Relaxed structures: amorphous SiO2/HfO2 with an oxide layer of 75% Ac and 25% Ti

Each slab has the added oxide between SiO2 below and HfO2 above. Learned potentials melted, quenched and relaxed it. DFT then relaxed only its middle, for up to 12 steps.

A slab (Ac6Hf24O109Si24Ti2), relaxed in r2SCAN:
165
Lattice="10.5 0 0 0 10.5 0 0 0 30" pbc="T T F"
O 3.919 6.022 5.446
O 6.755 5.609 5.455
O 9.316 6.219 5.463
O 10.026 8.776 5.462
O 8.464 3.611 5.63
O 1.366 6.71 5.628
O 8.96 0.891 5.844
Si 8.218 5.173 6.029
Si 10.4 7.28 6.03
O 2.693 2.35 6.142
Si 5.292 5.45 6.129
O 5.055 3.831 6.196
O 0.951 0.298 6.309
Si 9.948 10.167 6.312
Si 8.991 2.382 6.549
Si 2.692 6.386 6.48
O 4.995 1.237 6.837
Si 4.161 2.634 6.814
O 0.071 2.704 6.821
Si 1.38 1.749 6.908
O 3.12 7.67 7.374
O 5.299 9.043 7.448
O 5.401 6.365 7.496
O 2.547 5.173 7.573
O 8.339 5.241 7.648
O 10.437 7.407 7.66
O 9.418 9.768 7.81
O 8.08 2.36 7.903
Si 5.199 0.071 7.963
Si 4.609 7.704 8.031
O 3.86 3.095 8.336
O 1.715 1.569 8.471
O 6.625 0.3 8.67
Si 9.597 8.398 8.66
O 3.906 0.121 8.941
Si 3.162 4.442 8.901
O 8.208 7.57 8.929
Si 8.342 5.941 9.088
Si 7.356 1.659 9.239
Si 2.785 1.059 9.638
O 4.712 7.705 9.592
O 6.133 2.632 9.703
O 9.761 5.714 9.822
O 4.449 4.679 9.926
O 1.974 4.724 10.007
O 10.301 8.333 10.124
O 7.213 5.55 10.19
O 3.538 2.217 10.549
Si 4.882 3.201 10.539
O 8.219 1.356 10.57
O 2.083 0.101 10.716
Si 10.022 6.908 10.899
Si 4.54 7.593 11.166
Si 2.102 5.578 11.402
O 3.323 6.609 11.418
Si 7.244 6.236 11.68
O 0.769 6.424 11.744
O 4.158 9.047 11.742
O 6.002 7.292 11.821
O 8.69 7.004 11.86
O 5.232 3.349 12.102
Si 2.718 9.871 12.069
Si 8.568 1.073 12.221
O 10.082 1.477 12.513
O 8.173 10.016 12.586
O 2.282 4.623 12.686
O 1.612 8.944 12.669
O 7.068 5.114 12.81
O 3.416 0.536 12.953
O 7.526 1.88 13.239
Si 5.738 4.311 13.318
Ac 5.826 10.267 13.522
Ac 1.631 2.084 13.581
O 4.609 5.416 13.631
Ac 10.146 8.789 14.032
Si 3.039 5.199 14.091
O 5.953 3.508 14.679
O 2.606 6.583 14.695
O 1.111 0.221 14.827
O 2.868 3.86 14.969
Hf 7.486 2.457 15.326
O 9.423 6.821 15.296
O 7.131 0.427 15.496
O 4.223 1.03 15.74
O 8.947 3.675 15.744
O 5.49 9.051 15.93
O 9.785 9.573 16.358
Ti 5.539 0.323 16.628
Hf 9.575 5.414 16.606
Ac 3.823 7.285 16.71
Hf 0.934 0.062 16.761
O 1.065 5.56 17.001
O 6.337 2.211 17.066
Ac 3.827 3.168 17.064
O 1.395 1.983 17.248
O 2.213 9.129 17.348
O 5.039 5.161 17.505
Ac 7.84 8.77 17.512
O 8.061 6.277 17.705
O 5.523 0.192 18.511
O 8.374 0.564 18.513
O 5.61 7.527 18.628
O 10.057 4.21 18.671
O 0.108 7.325 18.847
O 0.544 0.077 18.882
Hf 6.481 5.594 18.855
Hf 1.238 5.417 18.96
Hf 6.945 1.821 19.107
Ti 1.516 2.107 19.144
O 2.361 3.771 19.076
O 7.349 3.764 19.067
O 2.779 6.905 19.151
Hf 1.556 8.74 19.261
O 3.051 1.246 19.354
O 8.417 8.939 19.949
Hf 9.487 0.259 20.243
Hf 4.49 7.475 20.333
Hf 4.471 0.223 20.363
Hf 9.072 3.937 20.375
O 8.129 5.759 20.415
O 3.126 9.138 20.375
Hf 9.383 7.292 20.466
O 8.371 1.986 20.592
O 5.469 5.753 20.648
O 5.666 1.81 20.689
O 0.395 2.057 20.65
O 0.266 5.544 20.816
O 0.304 9.021 20.872
O 5.622 9.088 20.857
O 4.393 0.316 22.458
O 9.643 0.321 22.456
O 4.397 3.817 22.458
O 9.646 3.822 22.457
O 4.399 7.322 22.461
O 9.65 7.314 22.459
O 1.668 0.316 22.651
O 6.917 0.317 22.655
O 1.672 3.817 22.654
O 6.921 3.818 22.652
O 1.677 7.316 22.652
O 6.924 7.315 22.654
Hf 0.554 2.067 22.939
Hf 5.803 2.068 22.942
Hf 0.556 5.567 22.942
Hf 5.807 5.566 22.943
Hf 0.556 9.065 22.939
Hf 5.804 9.065 22.943
Hf 3.139 0.315 24.041
Hf 8.388 0.317 24.04
Hf 3.139 3.814 24.042
Hf 8.391 3.817 24.042
Hf 3.142 7.315 24.044
Hf 8.393 7.316 24.042
O 4.43 2.066 24.41
O 9.681 2.069 24.408
O 4.434 5.564 24.412
O 9.684 5.566 24.414
O 4.434 9.067 24.416
O 9.683 9.069 24.407
O 1.99 2.064 24.468
O 7.24 2.068 24.469
O 1.993 5.567 24.472
O 7.244 5.566 24.471
O 1.992 9.065 24.468
O 7.242 9.065 24.469

A slab (Ac6Hf24O109Si24Ti2), relaxed in r2SCAN:
165
Lattice="10.5 0 0 0 10.5 0 0 0 30" pbc="T T F"
O 9.346 1.275 5.45
O 10.116 6.56 5.435
O 10.09 9.16 5.366
O 9.196 4.045 5.582
O 2.081 8.043 5.675
Si 0.441 7.893 5.947
O 7.469 5.895 6.116
Si 9.2 10.285 6.142
Si 9.087 5.543 6.227
O 7.614 9.796 6.238
O 4.703 9.292 6.266
O 5.853 1.203 6.432
Si 9.341 2.633 6.371
O 4.55 5.86 6.422
Si 3.198 8.731 6.747
Si 6.062 10.117 6.777
O 5.995 3.833 6.893
Si 6.083 5.442 6.889
O 0.166 2.857 7.273
O 2.293 9.936 7.342
Si 6.465 2.39 7.375
O 8.076 2.392 7.35
O 10.027 10.475 7.547
Si 3.392 6.002 7.624
O 0.282 7.858 7.589
O 1.754 5.787 7.69
O 9.614 5.577 7.803
O 3.493 7.612 7.9
Si 1.002 10.329 8.241
O 6.267 6.156 8.332
Si 0.398 6.431 8.399
O 6.15 9.936 8.394
O 3.85 4.76 8.593
O 1.461 1.271 8.823
Si 0.568 2.601 8.815
O 6.029 2.026 8.893
O 1.666 3.698 9.272
O 0.635 9.422 9.548
Si 6.53 0.564 9.58
Si 6.564 5.79 9.886
O 9.995 2.771 10.034
Si 3.023 4.213 9.969
O 0.359 6.368 9.954
O 7.943 0.189 10.153
O 8.113 6.199 10.153
O 6.311 4.217 10.35
O 3.959 2.99 10.565
O 5.648 6.878 10.642
Si 5.531 2.875 10.943
Si 9.519 6.308 10.894
O 5.791 1.187 10.999
Si 0.406 8.905 11.059
O 2.752 5.185 11.245
O 1.947 8.436 11.364
Si 10.233 3.398 11.545
O 9.726 7.807 11.511
O 9.719 4.944 11.71
O 1.317 3.404 12.008
O 10.461 10.134 11.999
Si 5.731 7.263 12.212
Ac 8.067 0.13 12.55
Ac 1.968 0.823 12.611
O 9.384 2.497 12.576
O 5.846 3.041 12.63
O 4.174 7.5 12.671
O 6.543 8.557 12.692
Si 2.035 4.86 12.848
Si 2.581 7.863 12.769
O 6.373 5.933 12.883
O 1.689 6.538 13.123
O 3.723 1.899 13.74
Si 5.308 1.966 13.845
O 3.472 4.74 13.796
O 2.483 9.125 13.751
O 6.08 0.581 14.003
O 0.731 4.489 14.031
Ti 6.456 4.563 14.09
O 0.805 1.662 14.512
O 8.121 4.377 14.452
Hf 9.815 3.071 14.652
O 8.547 1.525 15.091
Ac 5.017 8.835 15.05
O 5.845 2.791 15.157
Si 3.835 5.351 15.291
O 5.459 5.464 15.382
O 3.2 6.837 15.511
Ac 0.863 6.283 15.8
O 3.66 10.463 15.917
Ac 2.524 1.981 16.092
Hf 7.062 1.349 16.289
O 6.791 9.85 16.334
O 10.18 4.081 16.369
O 3.09 4.421 16.398
O 7.538 2.608 17.808
O 0.863 8.044 17.847
O 5.112 8.107 17.805
Ac 3.033 9.384 17.986
O 1.01 0.324 18.105
O 8.383 8.117 18.145
O 8.381 0.235 18.155
O 4.804 2.949 18.199
O 1.451 2.958 18.18
O 1.288 5.485 18.163
O 5.1 0.306 18.276
O 4.951 5.337 18.336
Hf 10.13 4.188 18.412
O 8.22 5.111 18.361
Hf 6.622 9.35 18.402
Hf 3.144 4.192 18.584
Hf 9.971 9.384 18.614
Ti 6.444 4.071 18.729
Hf 1.298 1.536 19.725
Hf 8.189 1.524 19.711
O 9.891 2.668 19.662
Hf 8.282 6.727 19.703
Hf 1.26 6.84 19.727
Hf 4.872 6.808 19.682
Hf 4.763 1.553 19.769
O 3.058 7.792 19.755
O 6.564 7.885 19.9
O 3.054 2.713 20.019
O 2.999 0.24 20.124
O 6.53 2.8 20.104
O 10.101 5.427 20.121
O 10.056 7.975 20.077
O 6.664 0.135 20.189
O 10.002 0.189 20.221
O 3.01 5.396 20.199
O 6.564 5.396 20.199
O 1.296 1.325 21.849
O 1.291 6.573 21.846
O 4.807 6.57 21.848
O 8.295 6.575 21.849
O 4.807 1.32 21.854
O 8.307 1.324 21.851
O 1.296 4.049 22.04
O 4.799 4.044 22.038
O 8.297 4.048 22.042
O 1.302 9.299 22.036
O 4.804 9.296 22.041
O 8.303 9.298 22.046
Hf 3.048 5.163 22.327
Hf 6.548 5.167 22.332
Hf 10.046 5.167 22.33
Hf 3.053 10.415 22.333
Hf 6.555 10.415 22.335
Hf 10.052 10.419 22.333
Hf 1.297 2.582 23.431
Hf 4.8 2.582 23.433
Hf 8.299 2.582 23.432
Hf 1.299 7.833 23.426
Hf 4.801 7.829 23.43
Hf 8.301 7.83 23.434
O 3.05 1.29 23.8
O 6.556 1.292 23.804
O 10.052 1.291 23.807
O 3.049 6.54 23.792
O 6.55 6.54 23.805
O 10.046 6.541 23.802
O 3.048 3.731 23.858
O 6.545 3.733 23.861
O 10.047 3.734 23.859
O 3.05 8.98 23.858
O 6.55 8.982 23.863
O 10.055 8.982 23.859

A slab (Ac6Hf24O109Si24Ti2), relaxed in r2SCAN:
165
Lattice="10.5 0 0 0 10.5 0 0 0 29" pbc="T T F"
O 8.869 8.301 5.133
O 10.175 5.834 5.254
O 0.759 0.532 5.391
O 0.396 3.266 5.436
O 6.502 7.397 5.38
O 6.655 10.052 5.383
O 6.299 2.237 5.519
O 8.28 4 5.535
O 0.887 8.255 5.695
Si 10.03 7.358 5.821
Si 7.415 8.677 5.777
Si 9.808 4.388 5.929
O 5.803 4.938 5.932
Si 6.811 3.659 6.126
Si 0.844 1.93 6.241
Si 6.358 0.833 6.364
Si 0.954 9.727 6.376
Si 6.037 6.415 6.575
O 2.39 1.992 6.804
O 2.43 9.941 7.044
O 4.859 0.7 7.08
O 4.779 7.23 7.217
O 7.738 0.859 7.263
O 10.222 1.77 7.441
O 9.678 7.114 7.384
O 7.6 8.695 7.42
O 10.159 9.803 7.398
Si 3.263 0.778 7.515
O 9.866 4.404 7.544
O 6.827 3.411 7.723
O 7.197 6.24 7.734
Si 9.21 0.554 7.91
Si 8.287 7.394 8.152
O 2.878 5.903 8.285
O 4.265 3.652 8.541
O 1.538 3.665 8.592
Si 3.914 7.117 8.56
Si 5.829 3.401 8.973
Si 0.002 4.032 8.96
Si 2.896 4.425 8.998
O 3.144 0.725 9.115
O 3.412 8.551 9.158
O 9.102 0.116 9.458
O 5.96 1.942 9.662
O 8.522 7.849 9.655
O 4.814 6.574 9.839
O 9.668 2.978 9.938
O 6.315 4.492 10.045
Si 3.348 9.904 10.106
O 10.478 5.153 10.195
Si 8.919 9.263 10.358
O 2.837 4.411 10.615
O 4.821 10.303 10.775
Si 5.64 5.696 10.898
Si 5.308 1.333 10.991
O 10.274 8.991 11.203
Si 9.828 4.031 11.254
O 7.704 9.686 11.303
O 2.347 9.98 11.315
O 4.152 2.327 11.598
O 6.737 6.575 11.667
Si 3.615 3.855 11.915
O 8.486 4.634 11.974
O 4.807 4.948 12.105
O 6.345 1.225 12.242
O 0.066 3.288 12.453
Si 7.553 0.135 12.594
Ac 0.771 0.815 12.586
Si 7.938 6.054 12.639
O 9.086 7.157 12.6
Si 10.442 8.044 12.585
O 1.265 7.233 12.886
O 8.803 1.023 13.041
O 2.728 3.723 13.237
O 10.374 9.222 13.725
O 7.037 9.696 13.781
O 7.453 5.642 14.109
Ac 4.686 10.459 14.086
O 2.263 0.075 14.466
Ac 8.695 3.267 14.47
Ti 1.922 4.479 14.747
O 4.196 8.3 14.738
O 0.26 5.189 14.925
O 0.123 1.658 15.096
Ac 1.836 8.057 15.12
O 6.929 1.544 15.481
O 3.033 5.618 15.545
O 3.936 1.787 15.628
Ac 8.785 9.902 15.558
Ac 5.632 6.666 15.662
O 9.768 7.544 15.896
Hf 1.782 1.256 16.05
O 1.969 3.399 16.228
O 6.834 8.679 16.387
O 6.436 4.167 16.532
Ti 9.983 5.948 16.539
Hf 5.572 2.315 16.631
O 9.121 4.192 16.717
O 1.121 9.872 16.87
O 1.138 6.18 17.471
O 5.011 0.554 17.733
Hf 2.859 4.604 17.673
O 4.584 5.615 17.79
O 8.32 6.295 17.786
O 4.677 8.168 17.99
O 8.098 10.496 17.971
O 1.209 1.504 18.131
Hf 7.678 4.334 18.112
Hf 6.206 9.439 18.056
O 3.958 2.988 18.271
O 6.638 2.558 18.598
Hf 1.053 9.921 18.859
O 1.469 4.157 19.054
O 9.162 3.035 19.161
O 10.127 8.34 19.192
O 2.216 8.414 19.229
Hf 8.08 1.299 19.409
Hf 4.532 1.501 19.438
Hf 4.906 6.785 19.363
Hf 1.19 6.751 19.455
Hf 8.464 7.241 19.532
Hf 0.571 2.567 19.605
O 6.69 8.17 19.565
O 6.624 5.56 19.797
O 2.877 0.513 19.928
O 3.047 5.911 19.901
O 6.307 0.401 19.996
O 10.032 0.566 19.963
O 9.888 5.81 20.024
O 1.174 1.696 21.59
O 4.678 1.692 21.589
O 8.182 1.695 21.593
O 1.178 6.947 21.602
O 4.68 6.942 21.599
O 8.185 6.944 21.598
O 1.181 4.42 21.798
O 4.678 4.415 21.788
O 8.183 4.418 21.793
O 1.182 9.667 21.79
O 4.683 9.665 21.784
O 8.186 9.667 21.787
Hf 2.932 0.282 22.069
Hf 6.434 0.282 22.073
Hf 9.933 0.286 22.076
Hf 2.931 5.534 22.085
Hf 6.43 5.533 22.079
Hf 9.932 5.536 22.086
Hf 1.179 2.944 23.18
Hf 4.678 2.944 23.175
Hf 8.18 2.947 23.18
Hf 1.183 8.2 23.185
Hf 4.684 8.198 23.179
Hf 8.185 8.198 23.18
O 2.928 1.651 23.541
O 6.429 1.651 23.546
O 9.93 1.654 23.55
O 2.932 4.093 23.612
O 6.427 4.093 23.602
O 9.929 4.095 23.612
O 2.932 6.905 23.556
O 6.435 6.902 23.55
O 9.932 6.906 23.56
O 2.935 9.347 23.603
O 6.434 9.345 23.601
O 9.934 9.35 23.608

A slab (Ac6Hf24O109Si24Ti2), relaxed in r2SCAN:
165
Lattice="10.5 0 0 0 10.5 0 0 0 29" pbc="T T F"
O 4.819 0.511 5.071
O 2.461 5.691 5.235
O 5.513 8.206 5.223
O 1.726 8.403 5.338
O 7.354 10.024 5.339
O 10.147 10.12 5.311
O 2.208 0.648 5.399
O 3.628 3.132 5.425
O 5.112 5.533 5.412
O 7.657 6.452 5.376
O 10.402 6.494 5.605
Si 3.611 1.467 5.748
Si 5.764 9.775 5.666
Si 3.704 4.766 5.838
Si 6.106 6.777 5.815
Si 1.202 9.896 5.818
Si 1.471 6.856 5.873
Si 8.765 9.824 6.156
Si 8.962 6.721 6.347
O 8.879 8.307 6.752
O 8.666 0.412 7.346
O 3.866 1.414 7.348
O 5.441 9.821 7.274
O 6.324 6.992 7.42
O 1.096 9.805 7.422
O 8.414 3.063 7.493
O 3.632 4.993 7.458
O 1.766 6.825 7.482
O 8.94 5.704 7.627
Si 7.987 1.631 8.142
Si 5.03 0.634 8.165
O 6.371 1.542 8.215
Si 3.048 6.274 8.303
Si 8.961 4.293 8.423
O 4.09 7.516 8.501
O 0.04 3.918 8.784
Si 5.672 7.46 8.808
Si 0.951 10.316 8.938
O 0.924 1.439 8.993
O 6.384 8.737 9.591
O 10.119 9.711 9.644
O 4.537 0.369 9.666
O 8.415 1.566 9.699
O 2.209 9.728 9.709
Si 0.784 2.845 9.761
O 2.733 5.814 9.828
O 8.27 4.196 9.909
O 6.213 6.429 9.993
O 2.203 3.344 10.344
O 8.596 7.728 10.649
Si 3.501 10.051 10.624
Si 8.668 2.797 10.692
Si 6.955 7.699 10.755
Si 9.803 8.824 10.949
O 10.256 2.753 11.032
Si 2.45 4.784 11.065
O 4.022 8.715 11.28
O 0.5 7.937 11.496
O 2.962 0.56 11.821
O 1.229 5.292 11.952
O 7.892 2.701 12.086
O 3.708 4.851 12.136
O 9.221 9.727 12.202
O 6.664 7.708 12.318
Ac 9.65 6.189 12.793
Ac 2.59 7.568 12.804
Si 2.453 0.292 13.364
O 1.015 10.009 13.448
O 9.825 1.415 13.527
Si 8.713 2.612 13.495
Si 9.907 10.29 13.569
Si 4.173 4.842 13.733
O 9.568 3.925 13.824
O 4.779 6.396 13.974
O 3.475 9.744 14.046
O 2.5 1.713 14.098
O 5.163 3.668 14.129
Ti 6.292 7.587 14.151
O 0.692 7.102 14.338
Ac 5.225 1.221 14.357
O 6.578 9.401 14.429
O 7.796 6.567 14.499
O 7.599 2.26 14.571
O 2.943 4.784 14.818
O 9.341 9.667 14.944
Ac 1.043 3.251 15.176
O 6.293 7.686 16.203
Hf 7.67 9.397 16.219
O 7.065 4.298 16.28
O 6.765 0.79 16.385
O 9.814 1.836 16.471
Hf 7.922 6.111 16.481
Ac 0.657 8.041 16.483
O 4.304 1.908 16.584
Hf 7.898 2.507 16.574
O 9.757 5.136 16.569
Ac 4.704 4.43 16.924
O 8.847 7.833 16.926
O 3.839 6.619 17.743
O 8.96 10.167 17.925
Hf 5.154 0.839 17.992
O 1.23 2.93 18.036
O 1.31 6.167 18.041
O 3.982 9.595 17.985
O 1.253 10.11 17.986
O 6.515 9.579 18.113
O 6.42 2.564 18.164
O 6.584 6.198 18.194
Hf 10.411 1.083 18.34
Hf 5.218 7.926 18.337
Hf 10.495 4.71 18.41
O 8.999 3.19 18.466
O 3.636 4.401 19.251
O 9.138 5.945 19.281
O 3.758 1.265 19.411
Hf 2.69 6.345 19.523
Hf 2.548 9.764 19.535
Hf 7.844 9.906 19.636
Hf 2.498 2.826 19.677
Hf 7.62 2.639 19.764
Ti 7.501 6.157 19.822
O 9.039 1.075 19.944
O 4.005 7.93 19.932
O 6.487 0.862 20.091
O 1.27 1.035 20.113
O 6.851 7.988 20.096
O 1.452 8.079 20.06
O 1.177 4.522 20.17
O 6.774 4.479 20.221
O 2.509 2.752 21.788
O 7.761 2.752 21.806
O 2.504 6.251 21.788
O 7.757 6.256 21.805
O 2.51 9.765 21.789
O 7.765 9.762 21.806
O 5.235 2.754 21.998
O 10.479 2.752 21.992
O 5.231 6.256 21.992
O 10.476 6.251 21.989
O 5.237 9.757 21.997
O 10.482 9.754 21.994
Hf 1.097 1.004 22.274
Hf 6.351 1.005 22.291
Hf 1.093 4.502 22.272
Hf 6.347 4.505 22.288
Hf 1.091 8.003 22.27
Hf 6.346 8.005 22.289
Hf 9.013 2.75 23.389
Hf 3.756 2.754 23.379
Hf 3.755 6.254 23.376
Hf 9.011 6.25 23.388
Hf 3.759 9.757 23.377
Hf 9.015 9.752 23.389
O 2.465 1.009 23.75
O 2.462 4.505 23.745
O 2.462 8.006 23.74
O 4.905 1.004 23.811
O 7.72 1.004 23.768
O 10.163 1.001 23.809
O 4.902 4.507 23.806
O 7.715 4.503 23.762
O 10.158 4.501 23.807
O 4.901 8.005 23.808
O 7.716 8.005 23.762
O 10.158 7.998 23.804

A slab (Ac6Hf24O109Si24Ti2), relaxed in r2SCAN:
165
Lattice="10.5 0 0 0 10.5 0 0 0 30" pbc="T T F"
O 3.666 2.724 5.537
O 3.032 5.545 5.46
O 1.016 7.548 5.495
O 10.329 9.98 5.686
O 8.821 7.913 5.761
O 4.324 0.111 5.921
O 6.169 8.656 5.885
O 1.853 0.997 6.068
O 6.963 6.157 6.125
Si 2.386 6.914 6.142
O 3.54 8.05 6.123
O 9.912 2.078 6.181
Si 3.625 4.202 6.226
Si 10.304 8.427 6.163
Si 3.38 1.358 6.389
Si 7.364 7.682 6.429
Si 0.332 0.782 6.504
Si 4.714 9.126 6.466
O 7.902 3.769 6.613
O 5.187 4.408 6.594
O 10.488 4.592 6.905
Si 9.413 3.357 7.049
Si 6.7 4.818 6.971
O 2.556 3.998 7.45
O 1.871 6.428 7.626
O 10.494 8.426 7.794
Si 1.29 4.928 7.862
O 3.558 1.579 7.996
O 7.48 7.823 8.028
O 0.295 0.471 8.107
O 4.841 9.188 8.068
O 9.469 2.91 8.61
O 6.757 5.049 8.582
Si 10.331 9.633 8.883
O 4.723 3.605 9.21
Si 4.34 2.034 9.306
O 8.757 9.712 9.271
O 0.874 4.625 9.374
O 5.53 0.91 9.474
Si 7.802 8.423 9.484
Si 5.2 9.803 9.497
Si 5.74 4.706 9.831
Si 10.128 3.704 9.869
O 6.442 8.995 10.15
O 0.562 9.407 10.314
O 3.854 9.514 10.339
O 4.998 6.046 10.425
O 8.546 7.332 10.427
O 9.05 4.72 10.486
O 3.353 1.816 10.557
O 0.194 2.656 10.939
O 6.412 4.017 11.149
Si 8.892 6.052 11.368
Si 4.284 6.34 11.894
Si 3.633 9.325 11.919
Si 0.561 9.636 11.921
Si 3.564 1.691 12.142
O 2.865 5.687 12.073
O 10.237 6.21 12.263
O 4.343 7.937 12.33
O 2.089 9.368 12.329
O 10.401 0.552 12.369
Si 0.465 2.077 12.42
O 7.688 5.857 12.412
O 4.223 0.214 12.603
Si 6.575 4.685 12.64
O 2.061 1.881 12.73
O 4.405 2.814 12.85
O 10.19 8.672 12.889
O 5.253 5.62 13.056
O 0.054 3.081 13.572
Si 10.409 7.181 13.552
O 6.918 3.763 13.884
Ac 2.399 4.358 13.942
O 1.301 7.005 14.311
O 9.152 7.19 14.582
O 7.904 1.031 14.791
Ac 5.586 1.669 14.795
Ac 9.25 9.803 15.333
O 1.068 10.255 15.297
O 4.338 3.576 15.431
Ac 8.929 3.217 15.492
Ac 5.466 5.672 15.916
O 10.464 5.365 16.072
O 3.034 5.572 16.143
O 7.771 5.24 16.328
O 3.482 0.912 16.435
Hf 1.433 6.67 16.378
Ti 8.816 6.657 16.438
O 7.464 7.949 16.599
Ti 2.242 10.144 16.569
O 3.082 8.477 16.688
O 6.73 2.585 16.845
O 10.382 8.019 16.829
O 10.301 2.049 17.136
Ac 3.433 3.133 17.68
O 5.195 7.061 18.28
O 5.402 4.538 18.36
O 8.829 6.773 18.448
O 1.534 9.735 18.416
O 1.456 4.471 18.462
O 1.754 7.094 18.5
O 5.377 9.533 18.535
O 8.75 9.419 18.562
Hf 6.771 3.037 18.713
O 8.713 3.894 18.716
Hf 6.998 8.137 18.658
Hf 3.614 8.282 18.693
Hf 0.117 2.956 18.819
Hf 10.451 8.127 18.885
O 1.981 1.953 19.199
O 4.957 1.973 19.211
O 7.271 1.36 19.787
Hf 1.581 0.329 20.112
Hf 5.402 0.305 20.068
O 10.232 1.408 20.113
Hf 8.733 5.435 20.089
Hf 1.776 5.596 20.091
Hf 5.181 5.633 20.063
O 6.987 6.733 20.137
Hf 8.731 0.119 20.161
O 3.528 6.92 20.227
O 10.465 6.703 20.32
O 3.475 9.792 20.367
O 3.482 4.384 20.529
O 6.908 4.24 20.576
O 10.495 4.216 20.617
O 0.018 9.405 20.572
O 6.998 9.407 20.564
O 1.726 0.149 22.225
O 8.736 0.145 22.229
O 5.233 0.151 22.22
O 1.722 5.396 22.225
O 5.231 5.396 22.221
O 8.727 5.395 22.225
O 1.726 2.872 22.414
O 5.229 2.874 22.414
O 8.727 2.867 22.414
O 1.73 8.124 22.416
O 5.234 8.126 22.405
O 8.736 8.121 22.416
Hf 3.477 3.992 22.707
Hf 6.98 3.992 22.708
Hf 10.475 3.991 22.707
Hf 3.483 9.243 22.703
Hf 6.987 9.243 22.703
Hf 10.483 9.244 22.714
Hf 1.728 1.407 23.806
Hf 5.23 1.409 23.803
Hf 8.729 1.407 23.809
Hf 1.727 6.658 23.805
Hf 5.23 6.661 23.798
Hf 8.729 6.656 23.807
O 3.485 0.119 24.171
O 6.981 0.12 24.172
O 10.483 0.118 24.186
O 3.478 2.56 24.234
O 6.978 2.561 24.238
O 10.477 2.559 24.234
O 3.478 5.371 24.171
O 6.98 5.37 24.177
O 10.477 5.367 24.177
O 3.483 7.81 24.228
O 6.978 7.811 24.229
O 10.48 7.809 24.241
